Relaxed crystal structures

H2Si2O3 (P6mm), relaxed in r2SCAN:
{"group": "P6mm", "cell": {"a": 5.278, "c": 4.785}, "sites": [["H", "2b", "1/3", "2/3", 0], ["Si", "2b", "1/3", "2/3", 0.3076], ["O", "3c", 0.5, 0, 0.423]]}

LiHB2O4 (P1), relaxed in r2SCAN:
{"group": "P1", "cell": {"a": 5.405, "b": 4.407, "c": 3.279, "alpha": 76.85, "beta": 108.2, "gamma": 95.55}, "sites": [["Li", "1a", 0.483, 0.445, 0.36], ["B", "1a", 0.1424, -0.0666, 0.1908], ["B", "1a", 0.9009, 0.4175, 0.131], ["O", "1a", 0.1213, 0.2413, 0.2107], ["O", "1a", 0.9497, 0.7158, 0.2286], ["O", "1a", 0.3633, 0.8523, 0.1314], ["O", "1a", 0.6563, 0.3218, -0.0188], ["H", "1a", 0.4956, 0.0234, 1.0765]]}

H2Si2O3 (Fdd2), relaxed in r2SCAN:
{"group": "Fdd2", "cell": {"a": 17.492, "b": 8.735, "c": 5.309}, "sites": [["Si", "16b", 0.0769, 0.0791, -0.1227], ["O", "8a", 0, 0, -0.0124], ["O", "16b", 0.1074, 0.2003, 0.0846], ["H", "16b", 0.0605, 0.1565, -0.3629]]}

HBO2 (Cc), relaxed in r2SCAN:
{"group": "Cc", "cell": {"a": 5.733, "b": 5.834, "c": 4.51, "beta": 133}, "sites": [["B", "4a", 0, 0.8945, 0], ["O", "4a", 0.6505, 0.841, 0.719], ["O", "4a", 0.1031, 0.9367, 0.7934], ["H", "4a", 0.4949, 0.9639, 0.6292]]}

HBO2 (R3), relaxed in PBEsol:
{"group": "R3", "cell": {"a": 6.558, "c": 6.969}, "sites": [["B", "9b", 0.2035, 0.2265, 0], ["O", "9b", 0.2432, 0.2944, 0.2135], ["O", "9b", 0.2221, 0.0224, -0.041], ["H", "9b", 0.1193, 0.335, 0.2627]]}

HBO2 (C2), relaxed in r2SCAN:
{"group": "C2", "cell": {"a": 5.923, "b": 6.445, "c": 4.305, "beta": 135.48}, "sites": [["B", "2a", 0, 0.995, 0], ["B", "2b", 0, 0.2706, 0.5], ["O", "4c", 0.151, 0.1319, 0.8977], ["O", "4c", 0.2464, 0.8821, 0.3942], ["H", "4c", 0.3818, 0.152, 0.1415]]}

HBO2 (Pc), relaxed in r2SCAN:
{"group": "Pn", "cell": {"a": 4.37, "b": 4.453, "c": 5.604, "beta": 91.95}, "sites": [["B", "2a", 0, 0.8331, 0.125], ["B", "2a", 0.5285, 0.6998, 0.8755], ["O", "2a", 0.3508, 0.7937, 0.0985], ["O", "2a", 0.8471, 0.7097, 0.9261], ["O", "2a", 0.4211, 0.8654, 0.6765], ["O", "2a", 0.9346, 0.6353, 0.3471], ["H", "2a", 0.4497, 0.7254, 0.2474], ["H", "2a", 0.9944, 0.7385, 0.4958]]}

HBO2 (P21), relaxed in PBEsol:
{"group": "P2_1", "cell": {"a": 4.186, "b": 6.531, "c": 4.052, "beta": 90.2}, "sites": [["B", "2a", 0.2417, 0.123, 0.7854], ["B", "2a", 0.7525, 0.3669, 0.6906], ["O", "2a", 0.5035, 0.2665, 0.8985], ["O", "2a", 1.001, 0.2263, 0.5921], ["O", "2a", 0.392, 0.9617, 0.5963], ["O", "2a", 0.8983, 0.5326, 0.9064], ["H", "2a", 0.5037, 0.3336, 0.1364], ["H", "2a", 0.9804, 0.6372, 0.7191]]}

HBO2 (P1), relaxed in r2SCAN:
{"group": "P1", "cell": {"a": 4.457, "b": 4.466, "c": 4.504, "alpha": 95.56, "beta": 96.75, "gamma": 95.98}, "sites": [["B", "1a", 0.2115, 0.046, 0.777], ["B", "1a", 0.7583, 0.1864, 0.0081], ["B", "1a", 0.0102, 0.765, 0.2099], ["O", "1a", 0.4583, 0.2586, 0.9158], ["O", "1a", 0.9238, 0.4491, 0.2594], ["O", "1a", 0.2569, 0.9147, 0.4627], ["O", "1a", 0.1687, 0.7572, 0.9383], ["O", "1a", 0.9316, 0.1694, 0.7596], ["O", "1a", 0.7563, 0.9238, 0.1709], ["H", "1a", 0.3159, 0.6034, 0.9291], ["H", "1a", 0.9223, 0.3844, 0.4649], ["H", "1a", 0.4642, 0.9316, 0.3998]]}

HBO2 (P212121), relaxed in PBEsol:
{"group": "P2_12_12_1", "cell": {"a": 4.098, "b": 4.25, "c": 6.454}, "sites": [["H", "4a", 0.1162, 0.0021, 0.171], ["B", "4a", 0.0486, 0.2545, 0.8804], ["O", "4a", 0.1468, 0.0004, 0.7293], ["O", "4a", 0.1565, 0.6095, 0.4634]]}

HBO2 (P21), relaxed in PBEsol:
{"group": "P2_1", "cell": {"a": 4.099, "b": 4.087, "c": 6.535, "beta": 93.69}, "sites": [["B", "2a", 0.0446, 0.265, 0.8702], ["B", "2a", 0.5178, 0.2056, 0.6191], ["O", "2a", 0.1571, 0.5231, 1.017], ["O", "2a", 0.8018, 0.4035, 0.7187], ["O", "2a", 0.3176, 0.1057, 0.7901], ["O", "2a", 0.6544, 0.909, 0.5321], ["H", "2a", 0.4078, 0.5318, 0.075], ["H", "2a", 0.7929, 0.6456, 0.6596]]}
